Relaxed crystal structures

BaMgSe2 (Cmc21), relaxed in r2SCAN+rVV10:
{"group": "Cmc2_1", "cell": {"a": 4.409, "b": 16.812, "c": 6.917}, "sites": [["Mg", "4a", 0, 0.082, 0], ["Se", "4a", 0, 0.0547, 0.3584], ["Se", "4a", 0, 0.6734, 0.9435], ["Ba", "4a", 0, 0.6762, 0.4623]]}

BaMgSe2 (Cmc21), relaxed in r2SCAN+rVV10:
{"group": "Cmc2_1", "cell": {"a": 4.278, "b": 14.614, "c": 7.511}, "sites": [["Mg", "4a", 0, 0.1177, 0], ["Se", "4a", 0, 0.0088, 0.2625], ["Se", "4a", 0, 0.712, 0.9536], ["Ba", "4a", 0, 0.618, 0.5244]]}

BaMgS2 (Cmc21), relaxed in r2SCAN+rVV10:
{"group": "Cmc2_1", "cell": {"a": 4.125, "b": 14.096, "c": 7.159}, "sites": [["Mg", "4a", 0, 0.1152, 0], ["S", "4a", 0, 0.0061, 0.2589], ["S", "4a", 0, 0.7077, 0.9693], ["Ba", "4a", 0, 0.6201, 0.5166]]}

BaSrMg2S4 (Cm), relaxed in r2SCAN+rVV10:
{"group": "Cm", "cell": {"a": 13.817, "b": 4.038, "c": 7.119, "beta": 90.07}, "sites": [["Mg", "2a", 0.114, 0, 0], ["Mg", "2a", 0.8753, 0, 0.4987], ["S", "2a", 0.0072, 0, 0.2677], ["S", "2a", 0.991, 0, 0.7532], ["S", "2a", 0.707, 0, 0.94], ["S", "2a", 0.2777, 0, 0.4528], ["Sr", "2a", 0.6127, 0, 0.5271], ["Ba", "2a", 0.379, 0, 0.0186]]}

Ba2Mg2SeS3 (C2/m), relaxed in r2SCAN+rVV10:
{"group": "C2/m", "cell": {"a": 14.239, "b": 4.138, "c": 7.352, "beta": 95.67}, "sites": [["Ba", "4i", 0.3794, 0, 0.7103], ["Mg", "4i", 0.1189, 0, 0.7629], ["Se", "2a", 0, 0, 0], ["S", "2c", 0, 0, 0.5], ["S", "4i", 0.2899, 0, 0.2624]]}

Ba2Mg2SeS3 (Cm), relaxed in r2SCAN+rVV10:
{"group": "Cm", "cell": {"a": 14.209, "b": 4.201, "c": 7.16, "beta": 87.37}, "sites": [["Mg", "2a", 0.11, 0, 0], ["Mg", "2a", 0.8807, 0, 0.5211], ["S", "2a", 0.0033, 0, 0.2698], ["S", "2a", 0.9934, 0, 0.7649], ["Se", "2a", 0.7098, 0, 0.9784], ["S", "2a", 0.2918, 0, 0.4829], ["Ba", "2a", 0.6186, 0, 0.5089], ["Ba", "2a", 0.3833, 0, 0.0382]]}

BaSrMg2Se4 (Cm), relaxed in r2SCAN+rVV10:
{"group": "Cm", "cell": {"a": 14.35, "b": 4.193, "c": 7.459, "beta": 89.7}, "sites": [["Mg", "2a", 0.116, 0, 0], ["Mg", "2a", 0.8722, 0, 0.5018], ["Se", "2a", 0.0083, 0, 0.2708], ["Se", "2a", 0.9891, 0, 0.7564], ["Se", "2a", 0.7108, 0, 0.9298], ["Se", "2a", 0.2737, 0, 0.4429], ["Sr", "2a", 0.6103, 0, 0.5312], ["Ba", "2a", 0.3807, 0, 0.0266]]}

RaSrMg2Se4 (Cm), relaxed in r2SCAN+rVV10:
{"group": "Cm", "cell": {"a": 14.496, "b": 4.232, "c": 7.522, "beta": 89.29}, "sites": [["Mg", "2a", 0.114, 0, 0], ["Mg", "2a", 0.876, 0, 0.5053], ["Se", "2a", 0.0119, 0, 0.2767], ["Se", "2a", 0.9926, 0, 0.7546], ["Se", "2a", 0.707, 0, 0.9366], ["Se", "2a", 0.2776, 0, 0.4581], ["Sr", "2a", 0.6137, 0, 0.5332], ["Ra", "2a", 0.3802, 0, 0.0288]]}

RaSrMg2Se4 (Cm), relaxed in PBEsol:
{"group": "Cm", "cell": {"a": 14.389, "b": 4.205, "c": 7.479, "beta": 88.58}, "sites": [["Mg", "2a", 0.114, 0, 0], ["Mg", "2a", 0.8692, 0, 0.5126], ["Se", "2a", 0.009, 0, 0.2798], ["Se", "2a", 0.9894, 0, 0.7573], ["Se", "2a", 0.7083, 0, 0.9236], ["Se", "2a", 0.2711, 0, 0.4501], ["Sr", "2a", 0.6084, 0, 0.5337], ["Ra", "2a", 0.3793, 0, 0.0345]]}

RaSrMg2S4 (Cm), relaxed in r2SCAN+rVV10:
{"group": "Cm", "cell": {"a": 13.97, "b": 4.076, "c": 7.175, "beta": 89.88}, "sites": [["Mg", "2a", 0.112, 0, 0], ["Mg", "2a", 0.8789, 0, 0.5005], ["S", "2a", 0.0105, 0, 0.2724], ["S", "2a", 0.9944, 0, 0.7503], ["S", "2a", 0.7026, 0, 0.9454], ["S", "2a", 0.2816, 0, 0.4658], ["Sr", "2a", 0.6159, 0, 0.5285], ["Ra", "2a", 0.3782, 0, 0.0184]]}

BaSrMg2S4 (Cm), relaxed in r2SCAN:
{"group": "Cm", "cell": {"a": 13.869, "b": 4.052, "c": 7.165, "beta": 89.86}, "sites": [["Mg", "2a", 0.114, 0, 0], ["Mg", "2a", 0.8771, 0, 0.5006], ["S", "2a", 0.0084, 0, 0.2693], ["S", "2a", 0.9917, 0, 0.755], ["S", "2a", 0.7071, 0, 0.9429], ["S", "2a", 0.2797, 0, 0.4563], ["Sr", "2a", 0.6141, 0, 0.5283], ["Ba", "2a", 0.3793, 0, 0.0217]]}
